Relaxed structures: In0.125Al0.625Ga0.25As/In0.1875Al0.375Ga0.4375As on InP(001)

Each layer is strained to the substrate's lattice, and an alloy is one quasirandom cell.

Bulk In0.125Al0.625Ga0.25As, strained in its (001) plane (10 Al, 16 As, 4 Ga and 2 In atoms), relaxed in r2SCAN+rVV10:
32
Lattice="8.3226 0 0 0 8.3226 0 0 0 11.0785" pbc="T T T"
Ga 4.181 0.016 0.723
In 8.309 0.02 0.716
Ga 4.18 4.146 0.718
Al 8.306 4.143 0.712
As 6.244 4.149 2.11
As 2.081 4.163 2.082
As 2.176 -0.001 2.163
As 6.15 0.007 2.192
Al 2.099 2.095 3.48
Al 6.226 2.093 3.486
Al 2.098 6.229 3.485
Al 6.225 6.226 3.492
As 4.173 2.096 4.844
As 8.312 2.079 4.819
As 0.001 6.242 4.844
As 4.16 6.231 4.868
Ga 4.176 0.015 6.214
Al 8.309 0.013 6.204
Al 8.305 4.147 6.201
Al 4.173 4.15 6.212
As 2.078 0.095 7.537
As 2.087 4.062 7.506
As 6.244 0.001 7.616
As 6.228 4.159 7.588
Al 2.097 2.096 8.976
Al 6.228 2.096 8.981
In 2.096 6.226 8.974
Ga 6.222 6.226 8.981
As 0.002 2.178 10.301
As 4.164 2.081 10.382
As 8.226 6.147 10.389
As 4.251 6.244 10.463

A superlattice of the two layers (22 Al, 48 As, 18 Ga and 8 In atoms), relaxed in r2SCAN:
96
Lattice="8.3226 0 0 0 8.3226 0 0 0 33.3824" pbc="T T T"
Al 0 4.165 0.68
Ga 4.158 4.164 0.745
In 0.003 8.321 0.675
Ga 4.159 8.32 0.747
As 2.063 4.165 2.097
As 6.257 4.173 2.082
As 2.157 8.321 2.177
As 6.165 8.313 2.161
Al 6.232 2.096 3.444
Al 2.089 2.096 3.482
Al 2.089 6.229 3.491
Al 6.232 6.229 3.486
As 4.182 2.098 4.817
As 8.3 2.081 4.805
As 8.32 6.243 4.843
As 4.162 6.23 4.855
Ga 4.179 0.018 6.196
Al 8.305 0.016 6.188
Al 4.178 4.148 6.195
Al 8.302 4.146 6.187
As 2.075 0.098 7.515
As 2.085 4.062 7.486
As 6.247 0.003 7.598
As 6.233 4.159 7.573
Al 2.092 2.096 8.953
Al 6.235 2.095 8.959
In 2.089 6.229 8.956
Ga 6.232 6.229 8.963
As 4.166 2.08 10.337
As 0.002 2.173 10.292
As 4.255 6.245 10.427
As 8.226 6.153 10.389
Ga 4.184 4.142 11.747
Ga 4.186 0.021 11.756
In 8.307 0.026 11.809
Al 8.304 4.139 11.781
As 2.105 4.16 13.116
As 2.209 0.002 13.216
As 6.223 4.139 13.16
As 6.12 0.018 13.261
Al 2.142 2.105 14.522
Al 2.14 6.218 14.516
Al 6.189 6.216 14.53
Al 6.188 2.104 14.567
As 0.014 2.084 15.768
As 0.006 6.239 15.752
As 4.153 2.11 15.986
As 4.161 6.211 15.969
In 0.009 4.166 17.342
In 0.009 8.318 17.332
Ga 4.159 8.318 17.325
Ga 4.158 4.165 17.396
As 2.165 4.163 18.843
As 6.163 4.163 18.829
As 2.192 8.322 18.795
As 6.138 8.32 18.782
Al 2.125 2.064 20.164
Ga 6.189 2.064 20.161
Ga 2.13 6.258 20.168
Ga 6.193 6.257 20.164
As 8.321 1.982 21.449
As -0.001 6.336 21.457
As 4.158 2.08 21.582
As 4.163 6.243 21.589
Al 4.163 0.001 22.936
Al 8.321 0 22.915
In 0.002 4.159 22.928
Ga 4.164 4.161 22.943
As 2.089 0.001 24.291
As 6.233 0.002 24.289
As 2.189 4.16 24.395
As 6.138 4.157 24.389
Al 2.125 2.055 25.693
Al 6.197 2.054 25.697
Al 2.121 6.266 25.688
Ga 6.192 6.264 25.69
As 0 2.077 26.937
As 8.321 6.244 26.943
As 4.161 2.048 27.124
As 4.157 6.272 27.126
In 0 -0.001 28.519
In 0 4.16 28.507
Ga 4.163 4.161 28.47
Ga 4.163 8.321 28.547
As 2.2 4.156 29.947
As 6.125 4.16 29.946
As 2.173 0.002 30.002
As 6.152 0.001 30.001
Al 2.13 2.1 31.327
Ga 6.18 2.101 31.333
Ga 2.136 6.22 31.318
Ga 6.184 6.221 31.327
As -0.001 2.185 32.598
As 0.002 6.142 32.595
As 4.153 2.082 32.765
As 4.156 6.24 32.76
